Relaxed structures from a DFT study of S at the coincidence interface of Rh(111) with N-terminated WC-type TaN(0001)

They can include metastable forms and reference structures, such as a clean host or a free molecule. Learned potentials proposed many of the starting structures, and made any amorphous part.

A periodic cell (N52Rh95STa39), relaxed in r2SCAN with the first 42 atoms held:
187
Lattice="10.7495 0 0 -5.3747 9.3093 0 -5.3747 3.1031 22.7178" pbc="T T T"
Ta 5.364 3.093 19.242
Ta -2.479 3.802 19.221
Ta 3.282 5.258 19.212
Ta -4.564 5.951 19.209
Ta -1.654 6.655 19.212
Ta 1.223 7.398 19.221
Ta -6.622 8.13 19.209
Ta -3.706 8.823 19.209
Ta -0.821 9.541 19.242
Ta -8.687 10.27 19.242
Ta -5.771 10.991 19.212
Ta -2.888 11.704 19.221
Ta 0.41 4.532 19.253
N -2.947 5.473 20.343
N 2.905 6.968 20.343
N -4.964 7.635 20.312
N -4.101 10.463 20.343
N -0.821 3.292 20.441
N 2.099 4.085 20.441
N -5.826 4.811 20.35
N -0.047 6.218 20.441
N -2.087 8.3 20.35
N 0.832 9.041 20.45
N -6.979 9.793 20.35
N -1.27 11.221 20.45
N -9.081 11.952 20.45
Rh 0.444 7.637 22.11
Rh -7.671 12.317 22.11
Rh -2.291 12.259 22.11
Rh 1.814 5.198 22.228
Rh -6.22 5.251 22.236
Rh -3.533 5.37 22.234
Rh -0.868 5.414 22.228
Rh -7.641 7.527 22.234
Rh -2.272 7.739 22.236
Rh -9.038 9.901 22.182
Rh -6.401 9.914 22.236
Rh -3.719 10.006 22.234
Rh -0.965 10.03 22.182
Rh -10.265 12.283 22.182
Rh -5.089 12.293 22.228
Rh -4.964 7.635 22.28
Rh -3.604 8.405 1.647
Rh 4.439 8.433 1.647
Rh 0.441 1.431 1.684
Rh 3.118 1.447 1.665
Rh 5.783 1.433 1.687
Rh 8.488 1.419 1.676
Rh -0.926 3.747 1.697
Rh 7.126 3.735 1.67
Rh 1.759 3.776 1.694
Rh 4.441 3.784 1.679
Rh -2.299 6.056 1.684
Rh 0.39 6.082 1.697
Rh 3.08 6.117 1.684
Rh 5.768 6.077 1.651
Rh -0.957 8.402 1.678
Rh 1.73 8.424 1.667
Rh -0.938 0.663 3.841
Rh 1.75 0.656 3.847
Rh -4.963 7.644 3.848
Rh 4.437 0.664 3.858
Rh 7.118 0.663 3.854
Rh -2.293 2.988 3.871
Rh 0.405 2.975 3.864
Rh 3.103 2.982 3.864
Rh 5.785 2.987 3.86
Rh -3.629 5.317 3.862
Rh -0.946 5.316 3.874
Rh 1.76 5.312 3.868
Rh 4.451 5.314 3.855
Rh -2.282 7.649 3.854
Rh 0.408 7.648 3.856
Rh 3.105 7.647 3.854
Rh 1.756 2.21 6.05
Rh 0.409 4.519 6.021
Rh 3.099 4.535 6.046
Rh -3.627 6.869 6.039
Rh -0.934 6.862 6.04
Rh 1.762 6.87 6.015
Rh 4.44 6.879 6.038
Rh -4.965 9.21 6.032
Rh -2.283 9.196 6.045
Rh 3.114 9.225 6.016
Rh -0.94 2.225 6.055
Rh 4.438 2.204 6.076
Rh 7.118 2.217 6.084
Rh -2.288 4.542 6.075
Rh 5.777 4.535 6.065
Rh 0.409 9.199 6.053
Rh 0.346 1.452 8.241
Rh 1.74 3.717 8.23
Rh 0.481 6.048 8.177
Rh 3.16 6.047 8.222
Rh -2.27 6.134 8.249
Rh 5.803 6.095 8.232
Rh -3.647 8.442 8.213
Rh 1.831 8.432 8.18
Rh 4.438 8.434 8.217
Rh 3.065 1.426 8.254
Rh 5.781 1.447 8.267
Rh 8.435 1.467 8.268
Rh 4.45 3.723 8.266
Rh -0.968 3.815 8.258
Rh 7.125 3.785 8.286
Rh -0.93 8.458 8.268
S 0.515 7.623 9.84
Rh 0.273 3.074 10.414
Rh 1.875 5.176 10.409
Rh 4.522 5.24 10.417
Rh -3.545 5.403 10.428
Rh 3.106 7.526 10.426
Rh -5.005 7.659 10.379
Rh -2.374 7.787 10.406
Rh -6.457 9.967 10.419
Rh -3.772 10.015 10.416
Rh 3.02 2.933 10.483
Rh 5.853 2.939 10.499
Rh -0.743 5.728 10.521
Rh -1.046 10.039 10.508
Rh -2.283 3.112 10.551
Rh 1.585 9.755 10.555
N 4.131 1.897 12.213
N 7.033 2.636 12.208
N -0.84 3.283 12.219
N 2.091 4.095 12.241
N 4.936 4.818 12.303
N -2.934 5.469 12.309
N -0.014 6.181 12.331
N 2.854 6.971 12.314
N -4.963 7.632 12.346
N -2.097 8.297 12.311
N 0.869 9.071 12.308
N -7 9.784 12.308
N -4.1 10.459 12.313
Ta 2.499 2.394 13.431
Ta 5.367 3.097 13.421
Ta -2.484 3.796 13.436
Ta 0.412 4.501 13.431
Ta 3.284 5.259 13.445
Ta -1.65 6.648 13.443
Ta -6.625 8.116 13.44
Ta -0.821 9.535 13.427
Ta 2.061 10.272 13.436
Ta -5.765 10.979 13.436
Ta -4.558 5.944 13.453
Ta 1.208 7.39 13.468
Ta -3.703 8.822 13.457
N -3.727 2.615 14.916
N -0.822 3.324 14.921
N 2.064 4.055 14.923
N 4.956 4.759 14.93
N -2.896 5.461 14.936
N -0.012 6.183 14.949
N 2.883 6.92 14.937
N -4.964 7.629 14.94
N -2.062 8.346 14.936
N 0.813 9.073 14.939
N -7.032 9.782 14.93
N -4.118 10.503 14.932
N -1.238 11.215 14.911
Ta 2.484 2.384 16.33
Ta 5.372 3.095 16.332
Ta -2.482 3.805 16.332
Ta 0.41 4.525 16.34
Ta 3.3 5.247 16.331
Ta -4.553 5.954 16.33
Ta -1.657 6.668 16.335
Ta 1.231 7.394 16.34
Ta -6.621 8.113 16.328
Ta -3.717 8.826 16.331
Ta -0.828 9.543 16.337
Ta 2.062 10.259 16.338
Ta -5.784 10.974 16.329
N -0.82 3.333 17.744
N 2.061 4.06 17.745
N 4.952 4.762 17.731
N -2.9 5.463 17.724
N -0.008 6.191 17.747
N 2.876 6.929 17.726
N -4.964 7.632 17.716
N -2.061 8.346 17.733
N -7.032 9.791 17.731
N -4.118 10.505 17.724
N -3.724 2.614 17.755
N 0.817 9.069 17.757
N -1.237 11.218 17.754

A periodic cell (N52Rh95STa39), relaxed in r2SCAN with the first 42 atoms held:
187
Lattice="10.7495 0 0 -5.3747 9.3093 0 -5.3747 3.1031 22.7178" pbc="T T T"
Ta 5.364 3.093 19.242
Ta -2.479 3.802 19.221
Ta 3.282 5.258 19.212
Ta -4.564 5.951 19.209
Ta -1.654 6.655 19.212
Ta 1.223 7.398 19.221
Ta -6.622 8.13 19.209
Ta -3.706 8.823 19.209
Ta -0.821 9.541 19.242
Ta -8.687 10.27 19.242
Ta -5.771 10.991 19.212
Ta -2.888 11.704 19.221
Ta 0.41 4.532 19.253
N -2.947 5.473 20.343
N 2.905 6.968 20.343
N -4.964 7.635 20.312
N -4.101 10.463 20.343
N -0.821 3.292 20.441
N 2.099 4.085 20.441
N -5.826 4.811 20.35
N -0.047 6.218 20.441
N -2.087 8.3 20.35
N 0.832 9.041 20.45
N -6.979 9.793 20.35
N -1.27 11.221 20.45
N -9.081 11.952 20.45
Rh 0.444 7.637 22.11
Rh -7.671 12.317 22.11
Rh -2.291 12.259 22.11
Rh 1.814 5.198 22.228
Rh -6.22 5.251 22.236
Rh -3.533 5.37 22.234
Rh -0.868 5.414 22.228
Rh -7.641 7.527 22.234
Rh -2.272 7.739 22.236
Rh -9.038 9.901 22.182
Rh -6.401 9.914 22.236
Rh -3.719 10.006 22.234
Rh -0.965 10.03 22.182
Rh -10.265 12.283 22.182
Rh -5.089 12.293 22.228
Rh -4.964 7.635 22.28
Rh 5.774 6.052 1.648
Rh -3.598 8.38 1.65
Rh 4.445 8.41 1.649
Rh 0.449 1.405 1.679
Rh 3.121 1.424 1.663
Rh 5.789 1.413 1.684
Rh 8.498 1.395 1.672
Rh -0.918 3.723 1.696
Rh 7.134 3.713 1.665
Rh 1.763 3.757 1.695
Rh 4.445 3.765 1.678
Rh -2.291 6.034 1.679
Rh 0.399 6.064 1.696
Rh 3.086 6.098 1.685
Rh -0.95 8.382 1.676
Rh 1.736 8.405 1.668
Rh -0.931 0.612 3.849
Rh 4.451 0.629 3.844
Rh -4.955 7.599 3.845
Rh -2.268 7.606 3.848
Rh 1.76 0.61 3.852
Rh 7.136 0.624 3.852
Rh -2.275 2.948 3.853
Rh 0.413 2.942 3.858
Rh 3.108 2.948 3.858
Rh 5.792 2.951 3.853
Rh -3.617 5.28 3.858
Rh -0.926 5.274 3.864
Rh 1.772 5.283 3.874
Rh 4.459 5.277 3.855
Rh 0.428 7.613 3.863
Rh 3.115 7.608 3.861
Rh -0.931 2.166 6.04
Rh 1.748 2.161 6.02
Rh 4.444 2.164 6.048
Rh 7.144 2.178 6.047
Rh 0.426 4.479 6.045
Rh -3.606 6.806 6.04
Rh -0.91 6.796 6.018
Rh 4.451 6.821 6.037
Rh -4.952 9.143 6.04
Rh -2.262 9.131 6.02
Rh 0.436 9.151 6.043
Rh -2.263 4.483 6.051
Rh 3.107 4.484 6.054
Rh 5.789 4.484 6.057
Rh 1.768 6.822 6.064
Rh 3.109 9.159 6.056
Rh 3.049 1.344 8.186
Rh 0.357 1.351 8.222
Rh 5.816 1.395 8.218
Rh 1.774 3.63 8.231
Rh -0.937 3.715 8.231
Rh 0.494 6.002 8.242
Rh 3.141 5.982 8.242
Rh 5.813 6.032 8.227
Rh -2.226 6.072 8.222
Rh -3.624 8.345 8.227
Rh -0.869 8.312 8.177
Rh 4.437 8.347 8.229
Rh 8.428 1.395 8.258
Rh 4.466 3.678 8.27
Rh 7.154 3.741 8.259
Rh 1.792 8.33 8.278
S -0.961 9.886 9.861
Rh 0.32 2.878 10.372
Rh 1.941 4.972 10.436
Rh 4.557 5.203 10.414
Rh -0.811 5.27 10.358
Rh -3.489 5.396 10.412
Rh 3.148 7.465 10.418
Rh -4.957 7.577 10.378
Rh -2.15 7.796 10.427
Rh -6.481 9.88 10.404
Rh 5.949 2.999 10.519
Rh -2.223 3.065 10.536
Rh 1.553 9.827 10.502
Rh -3.816 9.905 10.474
Rh 3.321 2.576 10.569
Rh 0.569 7.372 10.594
N 7.01 2.666 12.23
N -0.848 3.315 12.225
N -0.038 6.266 12.228
N 0.795 9.094 12.248
N 4.095 1.957 12.313
N 2.067 4.153 12.277
N 4.925 4.859 12.325
N -2.957 5.504 12.319
N 2.91 6.98 12.324
N -4.982 7.656 12.346
N -2.057 8.383 12.314
N -6.985 9.799 12.312
N -4.138 10.504 12.321
Ta 2.464 2.437 13.445
Ta 5.354 3.134 13.438
Ta -2.489 3.825 13.437
Ta 0.379 4.561 13.411
Ta -1.669 6.692 13.437
Ta 1.219 7.436 13.441
Ta -3.707 8.845 13.439
Ta 2.053 10.288 13.422
Ta 3.273 5.283 13.459
Ta -4.561 5.986 13.463
Ta -6.636 8.157 13.459
Ta -0.832 9.586 13.453
Ta -5.789 11.02 13.454
N -3.73 2.635 14.918
N -0.832 3.359 14.922
N 2.047 4.084 14.932
N 4.948 4.784 14.943
N -2.904 5.49 14.938
N -0.019 6.218 14.917
N 2.868 6.95 14.942
N -4.967 7.656 14.943
N -2.074 8.368 14.936
N 0.82 9.091 14.926
N -7.043 9.81 14.935
N -4.131 10.529 14.936
N -1.246 11.248 14.94
Ta 2.476 2.404 16.338
Ta 5.367 3.113 16.341
Ta -2.488 3.825 16.332
Ta 0.403 4.548 16.334
Ta 3.292 5.267 16.337
Ta -4.557 5.973 16.334
Ta -1.663 6.689 16.33
Ta 1.225 7.414 16.335
Ta -6.627 8.133 16.333
Ta -3.722 8.845 16.33
Ta -0.833 9.562 16.339
Ta 2.058 10.277 16.336
Ta -5.791 10.995 16.332
N -0.824 3.347 17.744
N 2.055 4.074 17.745
N 4.948 4.774 17.734
N -2.902 5.476 17.724
N -0.012 6.203 17.744
N 2.872 6.942 17.726
N -4.966 7.646 17.718
N -2.064 8.357 17.732
N -7.037 9.802 17.732
N -4.123 10.516 17.726
N -3.725 2.625 17.756
N 0.815 9.079 17.756
N -1.241 11.229 17.758

A periodic cell (N52Rh95STa39), relaxed in r2SCAN with the first 42 atoms held:
187
Lattice="10.7495 0 0 -5.3747 9.3093 0 -5.3747 3.1031 22.7178" pbc="T T T"
Ta 5.364 3.093 19.242
Ta -2.479 3.802 19.221
Ta 3.282 5.258 19.212
Ta -4.564 5.951 19.209
Ta -1.654 6.655 19.212
Ta 1.223 7.398 19.221
Ta -6.622 8.13 19.209
Ta -3.706 8.823 19.209
Ta -0.821 9.541 19.242
Ta -8.687 10.27 19.242
Ta -5.771 10.991 19.212
Ta -2.888 11.704 19.221
Ta 0.41 4.532 19.253
N -2.947 5.473 20.343
N 2.905 6.968 20.343
N -4.964 7.635 20.312
N -4.101 10.463 20.343
N -0.821 3.292 20.441
N 2.099 4.085 20.441
N -5.826 4.811 20.35
N -0.047 6.218 20.441
N -2.087 8.3 20.35
N 0.832 9.041 20.45
N -6.979 9.793 20.35
N -1.27 11.221 20.45
N -9.081 11.952 20.45
Rh 0.444 7.637 22.11
Rh -7.671 12.317 22.11
Rh -2.291 12.259 22.11
Rh 1.814 5.198 22.228
Rh -6.22 5.251 22.236
Rh -3.533 5.37 22.234
Rh -0.868 5.414 22.228
Rh -7.641 7.527 22.234
Rh -2.272 7.739 22.236
Rh -9.038 9.901 22.182
Rh -6.401 9.914 22.236
Rh -3.719 10.006 22.234
Rh -0.965 10.03 22.182
Rh -10.265 12.283 22.182
Rh -5.089 12.293 22.228
Rh -4.964 7.635 22.28
Rh -3.624 8.428 1.645
Rh 4.42 8.453 1.648
Rh 8.478 1.439 1.681
Rh 0.429 1.451 1.686
Rh 3.103 1.468 1.667
Rh 5.771 1.452 1.685
Rh -0.938 3.767 1.7
Rh 1.743 3.795 1.7
Rh 4.426 3.802 1.678
Rh 7.113 3.753 1.667
Rh -2.318 6.078 1.681
Rh 0.37 6.104 1.696
Rh 3.06 6.135 1.683
Rh 5.748 6.096 1.651
Rh -0.974 8.429 1.675
Rh 1.716 8.445 1.665
Rh 4.414 5.343 3.849
Rh -4.995 7.675 3.843
Rh -2.307 7.686 3.832
Rh -0.969 0.687 3.857
Rh 1.723 0.685 3.858
Rh 4.415 0.7 3.854
Rh 7.099 0.697 3.859
Rh -2.314 3.016 3.867
Rh 0.377 3.009 3.879
Rh 3.07 3.011 3.865
Rh 5.761 3.017 3.857
Rh -3.659 5.348 3.859
Rh -0.977 5.348 3.876
Rh 1.72 5.35 3.87
Rh 0.376 7.691 3.851
Rh 3.069 7.68 3.854
Rh 0.358 4.584 6.046
Rh 3.042 4.576 6.026
Rh 5.732 4.582 6.044
Rh -3.65 6.918 6.016
Rh -0.973 6.923 6.033
Rh 1.69 6.937 6.025
Rh 4.388 6.923 6.018
Rh -5.002 9.24 6.038
Rh -2.304 9.235 6.042
Rh 1.716 2.249 6.058
Rh 4.4 2.242 6.056
Rh -0.985 2.261 6.06
Rh 7.078 2.267 6.086
Rh -2.332 4.586 6.06
Rh 0.373 9.251 6.073
Rh 3.051 9.253 6.065
Rh 0.303 1.491 8.239
Rh 1.626 3.769 8.234
Rh 4.348 3.785 8.226
Rh 2.984 6.126 8.16
Rh -2.3 6.211 8.214
Rh 0.359 6.184 8.211
Rh 5.778 6.171 8.196
Rh -3.658 8.501 8.209
Rh 4.388 8.488 8.227
Rh 3.027 1.497 8.266
Rh 5.722 1.535 8.279
Rh 8.377 1.511 8.28
Rh 7.049 3.84 8.269
Rh -1.061 3.851 8.257
Rh -0.946 8.535 8.266
Rh 1.718 8.491 8.268
S 4.384 5.539 9.836
Rh 1.623 5.269 10.343
Rh 0.094 3.056 10.443
Rh -3.52 5.504 10.431
Rh -0.943 5.523 10.404
Rh -4.958 7.722 10.377
Rh -2.278 7.839 10.396
Rh -6.447 9.982 10.418
Rh -3.779 10.045 10.406
Rh -2.573 3.058 10.535
Rh 3.139 7.52 10.459
Rh 0.48 7.681 10.531
Rh 1.673 9.978 10.489
Rh -0.983 10.204 10.485
Rh 2.799 3.006 10.553
Rh 5.425 3.601 10.674
N 7.097 2.604 12.229
N 2.177 4.049 12.225
N -0.024 6.187 12.233
N 0.853 9.025 12.197
N 4.162 1.859 12.251
N -0.745 3.269 12.269
N 5.002 4.672 12.345
N -2.918 5.449 12.316
N 2.924 6.895 12.325
N -4.92 7.595 12.347
N -2.081 8.272 12.314
N -6.947 9.757 12.311
N -4.08 10.424 12.328
Ta 2.521 2.366 13.437
Ta -2.43 3.773 13.434
Ta 0.467 4.513 13.412
Ta -1.628 6.62 13.448
Ta 1.248 7.371 13.431
Ta -6.602 8.082 13.441
Ta -0.801 9.5 13.418
Ta 2.098 10.234 13.42
Ta 5.417 3.038 13.463
Ta 3.345 5.221 13.458
Ta -4.546 5.913 13.459
Ta -3.684 8.793 13.463
Ta -5.742 10.961 13.452
N -3.693 2.588 14.92
N -0.795 3.317 14.926
N 2.086 4.038 14.92
N -2.874 5.446 14.933
N 0.018 6.174 14.92
N 2.897 6.911 14.939
N -4.95 7.611 14.945
N -2.043 8.327 14.934
N 0.839 9.048 14.908
N -7.02 9.768 14.931
N -4.102 10.486 14.94
N -1.218 11.191 14.926
N 4.981 4.739 14.956
Ta 2.498 2.371 16.334
Ta 5.389 3.079 16.347
Ta -2.464 3.793 16.333
Ta 0.428 4.516 16.333
Ta 3.316 5.235 16.335
Ta -4.537 5.94 16.335
Ta -1.64 6.656 16.331
Ta 1.248 7.382 16.329
Ta -6.608 8.101 16.33
Ta -3.703 8.812 16.333
Ta -0.813 9.527 16.333
Ta 2.079 10.243 16.332
Ta -5.77 10.964 16.333
N -0.809 3.328 17.744
N 2.07 4.054 17.745
N 4.962 4.753 17.736
N -2.888 5.455 17.725
N 0.002 6.185 17.744
N 2.885 6.921 17.724
N -4.954 7.624 17.718
N -2.05 8.337 17.732
N -7.024 9.782 17.731
N -4.108 10.496 17.725
N -3.711 2.603 17.756
N 0.827 9.06 17.753
N -1.228 11.207 17.756

A periodic cell (N52Rh95STa39), relaxed in r2SCAN with the first 42 atoms held:
187
Lattice="10.7495 0 0 -5.3747 9.3093 0 -5.3747 3.1031 22.7178" pbc="T T T"
Ta 5.364 3.093 19.242
Ta -2.479 3.802 19.221
Ta 3.282 5.258 19.212
Ta -4.564 5.951 19.209
Ta -1.654 6.655 19.212
Ta 1.223 7.398 19.221
Ta -6.622 8.13 19.209
Ta -3.706 8.823 19.209
Ta -0.821 9.541 19.242
Ta -8.687 10.27 19.242
Ta -5.771 10.991 19.212
Ta -2.888 11.704 19.221
Ta 0.41 4.532 19.253
N -2.947 5.473 20.343
N 2.905 6.968 20.343
N -4.964 7.635 20.312
N -4.101 10.463 20.343
N -0.821 3.292 20.441
N 2.099 4.085 20.441
N -5.826 4.811 20.35
N -0.047 6.218 20.441
N -2.087 8.3 20.35
N 0.832 9.041 20.45
N -6.979 9.793 20.35
N -1.27 11.221 20.45
N -9.081 11.952 20.45
Rh 0.444 7.637 22.11
Rh -7.671 12.317 22.11
Rh -2.291 12.259 22.11
Rh 1.814 5.198 22.228
Rh -6.22 5.251 22.236
Rh -3.533 5.37 22.234
Rh -0.868 5.414 22.228
Rh -7.641 7.527 22.234
Rh -2.272 7.739 22.236
Rh -9.038 9.901 22.182
Rh -6.401 9.914 22.236
Rh -3.719 10.006 22.234
Rh -0.965 10.03 22.182
Rh -10.265 12.283 22.182
Rh -5.089 12.293 22.228
Rh -4.964 7.635 22.28
Rh 0.452 1.417 1.685
Rh 3.125 1.438 1.67
Rh 5.793 1.421 1.688
Rh 8.499 1.406 1.682
Rh -0.908 3.732 1.707
Rh 7.136 3.721 1.678
Rh 1.767 3.769 1.698
Rh 4.449 3.775 1.677
Rh -2.285 6.054 1.692
Rh 0.402 6.074 1.703
Rh 3.09 6.109 1.689
Rh 5.777 6.066 1.651
Rh -3.596 8.396 1.65
Rh -0.945 8.395 1.68
Rh 1.739 8.415 1.674
Rh 4.447 8.422 1.655
Rh -0.924 0.634 3.86
Rh 1.771 0.636 3.861
Rh 4.455 0.649 3.855
Rh 7.137 0.638 3.865
Rh -2.271 2.963 3.875
Rh 0.423 2.964 3.868
Rh 3.119 2.966 3.866
Rh 5.806 2.97 3.853
Rh -3.611 5.298 3.861
Rh -0.925 5.3 3.882
Rh 1.775 5.303 3.882
Rh 4.466 5.298 3.858
Rh -4.948 7.622 3.853
Rh -2.265 7.624 3.85
Rh 0.426 7.631 3.875
Rh 3.118 7.628 3.872
Rh -0.916 2.192 6.048
Rh 1.78 2.187 6.048
Rh -3.593 6.835 6.043
Rh 4.46 6.852 6.045
Rh -2.255 9.177 6.034
Rh 4.455 2.19 6.056
Rh 7.139 2.188 6.087
Rh -2.26 4.506 6.062
Rh 0.43 4.512 6.055
Rh 3.11 4.502 6.058
Rh 5.801 4.509 6.053
Rh -0.91 6.848 6.066
Rh 1.768 6.853 6.071
Rh -4.924 9.181 6.051
Rh 0.416 9.183 6.083
Rh 3.115 9.184 6.069
Rh 0.377 1.403 8.214
Rh 1.779 3.678 8.224
Rh 4.49 3.739 8.239
Rh -0.929 3.757 8.236
Rh 3.151 6.032 8.241
Rh -2.228 6.087 8.234
Rh 5.822 6.063 8.226
Rh -3.598 8.384 8.227
Rh 4.462 8.386 8.232
Rh 5.796 1.417 8.255
Rh 8.464 1.418 8.274
Rh 7.156 3.75 8.27
Rh 0.496 6.063 8.255
Rh -0.892 8.398 8.267
Rh 1.795 8.381 8.278
S -2.01 10.48 8.843
Rh 3.141 2.84 10.441
Rh 0.362 2.937 10.352
Rh 1.893 5.118 10.44
Rh 4.548 5.234 10.416
Rh -3.526 5.346 10.409
Rh -0.807 5.353 10.396
Rh 3.177 7.52 10.425
Rh -4.933 7.602 10.384
Rh -6.344 9.917 10.419
Rh -3.686 9.912 10.435
Rh 5.897 2.967 10.497
Rh 0.567 7.519 10.549
Rh -2.225 7.629 10.455
Rh 1.817 9.889 10.493
Rh -2.215 3.068 10.557
Rh -0.812 9.877 10.635
N 4.122 1.921 12.233
N 7.019 2.627 12.209
N -0.857 3.293 12.222
N 2.068 4.121 12.245
N -0.066 6.234 12.216
N 0.791 9.079 12.198
N 4.923 4.832 12.313
N -2.976 5.476 12.317
N 2.896 6.974 12.314
N -4.976 7.639 12.348
N -2.103 8.328 12.309
N -6.987 9.782 12.296
N -4.116 10.482 12.302
Ta 2.472 2.412 13.426
Ta 5.355 3.107 13.42
Ta -2.495 3.805 13.434
Ta 0.386 4.541 13.403
Ta 3.265 5.267 13.442
Ta -1.668 6.665 13.436
Ta 1.205 7.416 13.432
Ta 2.054 10.268 13.421
Ta -5.783 11 13.438
Ta -4.574 5.962 13.462
Ta -6.639 8.139 13.454
Ta -3.719 8.839 13.45
Ta -0.841 9.552 13.452
N -3.734 2.617 14.909
N -0.833 3.344 14.916
N 2.048 4.069 14.918
N 4.943 4.768 14.933
N -2.907 5.473 14.935
N -0.021 6.204 14.912
N 2.861 6.937 14.934
N -4.972 7.643 14.944
N -2.07 8.359 14.934
N 0.811 9.076 14.912
N -7.045 9.797 14.928
N -4.128 10.517 14.929
N -1.247 11.229 14.916
Ta 2.475 2.394 16.328
Ta 5.365 3.102 16.332
Ta -2.489 3.813 16.329
Ta 0.403 4.537 16.328
Ta 3.29 5.256 16.329
Ta -4.56 5.962 16.331
Ta -1.664 6.678 16.328
Ta 1.223 7.402 16.329
Ta -6.629 8.122 16.33
Ta -3.724 8.835 16.33
Ta -0.835 9.552 16.338
Ta 2.056 10.266 16.331
Ta -5.792 10.986 16.327
N -0.824 3.341 17.741
N 2.055 4.067 17.741
N 4.947 4.767 17.731
N -2.904 5.469 17.723
N -0.013 6.197 17.741
N 2.87 6.934 17.723
N -4.969 7.639 17.717
N -2.065 8.35 17.731
N -7.038 9.796 17.73
N -4.122 10.511 17.722
N -3.728 2.618 17.753
N 0.814 9.073 17.754
N -1.242 11.224 17.754
